Relaxed surfaces of LaIn2Ni2 (P4/nmm)

Miller indices refer to the conventional cell with roughly a = 4.4 Å, c = 10.6 Å. A slab's termination, or an adsorbate's site, needn't be the most stable one. Unless it was free, the lattice is the bulk crystal's, which may come from another functional.

A (001) slab (8 In, 4 La and 8 Ni atoms), relaxed in r2SCAN with the first 10 atoms held:
20
Lattice="4.5333 0 0 0 4.5333 0 0 0 34.2934" pbc="T T F"
In 3.4 3.4 12.926
Ni 3.4 1.133 14.116
Ni 1.133 3.4 14.116
In 1.133 1.133 15.307
La 3.4 3.4 16.472
Ni 1.133 1.133 17.822
In 3.4 1.133 19.117
In 1.133 3.4 19.117
Ni 3.4 3.4 20.413
La 1.133 1.133 21.763
Ni 1.133 1.133 8
In 3.4 1.133 9.099
In 1.133 3.4 9.099
Ni 3.4 3.4 10.411
La 1.133 1.133 11.742
In 3.4 3.4 22.9
Ni 3.4 1.133 24.234
Ni 1.133 3.4 24.234
In 1.133 1.133 25.475
La 3.4 3.4 26.161

A (104) slab (20 In, 10 La and 20 Ni atoms), relaxed in r2SCAN with the first 16 atoms held:
50
Lattice="4.5333 0 0 0 20.7086 0 0 0 26.6269" pbc="T T F"
In 1.133 1.854 12.199
Ni 1.133 4.464 12.239
Ni 1.133 12.208 12.199
La 3.4 7.101 12.326
In 1.133 9.648 12.251
In 3.4 12.783 13.241
La 1.133 15.33 13.167
Ni 3.4 10.223 13.294
Ni 3.4 17.967 13.254
In 3.4 20.577 13.294
Ni 1.133 0.494 14.428
In 1.133 5.679 14.441
Ni 1.133 8.238 14.388
In 1.133 18.593 14.388
La 3.4 3.131 14.515
La 1.133 11.361 15.356
La 3.4 14.89 8.334
In 1.133 17.207 8.285
Ni 1.133 19.711 8.43
In 3.4 0.146 8.679
Ni 3.4 18.337 8.837
In 3.4 7.577 8.898
La 1.133 2.583 8.968
Ni 3.4 4.943 8.955
In 1.133 13.027 9.817
In 1.133 5.763 9.884
Ni 1.133 8.352 10.033
La 3.4 10.688 10.184
Ni 1.133 15.495 10.342
Ni 3.4 14.034 10.914
Ni 3.4 1.248 10.993
In 3.4 16.742 11.007
La 1.133 19.344 10.982
In 3.4 3.83 11.2
In 3.4 8.501 15.458
In 3.4 16.603 15.6
Ni 3.4 13.695 15.931
Ni 3.4 5.487 16.051
La 3.4 19.943 16.492
In 1.133 14.957 16.613
Ni 1.133 17.511 16.595
In 1.133 1.804 16.77
Ni 1.133 4.425 16.795
Ni 3.4 3.062 16.982
Ni 1.133 12.658 17.438
La 1.133 7.119 17.485
Ni 3.4 9.264 17.87
In 3.4 11.93 17.984
In 3.4 4.907 18.631
In 1.133 10.157 18.713

A (103) slab (16 In, 8 La and 16 Ni atoms), relaxed in r2SCAN with the first 20 atoms held:
40
Lattice="4.5333 0 0 0 16.8817 0 0 0 25.0403" pbc="T T F"
In 3.4 5.013 10.506
Ni 1.133 13.454 10.506
Ni 3.4 2.419 10.805
In 1.133 10.922 10.89
La 1.133 16.675 11.06
La 3.4 8.406 11.294
Ni 1.133 5.78 11.549
In 3.4 14.159 11.465
In 1.133 3.187 11.849
Ni 3.4 11.628 11.849
In 3.4 1.361 13.192
Ni 1.133 9.802 13.192
Ni 3.4 15.649 13.491
In 1.133 7.27 13.575
La 1.133 13.023 13.746
La 3.4 4.754 13.98
Ni 1.133 2.128 14.235
In 3.4 10.507 14.151
Ni 3.4 7.976 14.535
In 1.133 16.416 14.535
In 3.4 8.545 7.845
In 1.133 14.318 8.104
Ni 3.4 5.913 8.173
Ni 1.133 16.771 8.461
La 1.133 3.444 8.566
In 3.4 0.938 8.677
La 3.4 11.877 8.738
Ni 1.133 9.399 8.848
In 1.133 6.79 9.025
Ni 3.4 15.238 9.086
Ni 1.133 6.191 15.954
In 3.4 14.639 16.016
Ni 3.4 12.03 16.192
La 1.133 9.552 16.302
In 1.133 3.609 16.364
La 3.4 1.103 16.474
Ni 3.4 4.658 16.58
In 3.4 7.111 16.936
Ni 1.133 15.516 16.867
In 1.133 12.884 17.195
